Relaxed crystal structures

CuSbSe (Pnma), relaxed in r2SCAN:
{"group": "Pnma", "cell": {"a": 12.321, "b": 4.122, "c": 5.86}, "sites": [["Cu", "4c", 0.1805, 0.25, 0.0625], ["Sb", "4c", 0.0173, 0.25, 0.3347], ["Se", "4c", 0.3223, 0.25, 0.3449]]}

AgSbSe (Pnma), relaxed in r2SCAN:
{"group": "Pnma", "cell": {"a": 12.825, "b": 4.331, "c": 6.374}, "sites": [["Ag", "4c", 0.1721, 0.25, 0.0508], ["Sb", "4c", 0.016, 0.25, 0.352], ["Se", "4c", 0.3332, 0.25, 0.3134]]}

CuSbSe (Pnma), relaxed in r2SCANh:
{"group": "Pnma", "cell": {"a": 12.298, "b": 4.124, "c": 5.861}, "sites": [["Cu", "4c", 0.1797, 0.25, 0.0595], ["Sb", "4c", 0.0166, 0.25, 0.3358], ["Se", "4c", 0.3232, 0.25, 0.3407]]}

AgSbSe (Pnma), relaxed in r2SCANh:
{"group": "Pnma", "cell": {"a": 12.834, "b": 4.315, "c": 6.379}, "sites": [["Ag", "4c", 0.1714, 0.25, 0.0503], ["Sb", "4c", 0.0153, 0.25, 0.3528], ["Se", "4c", 0.3336, 0.25, 0.3107]]}
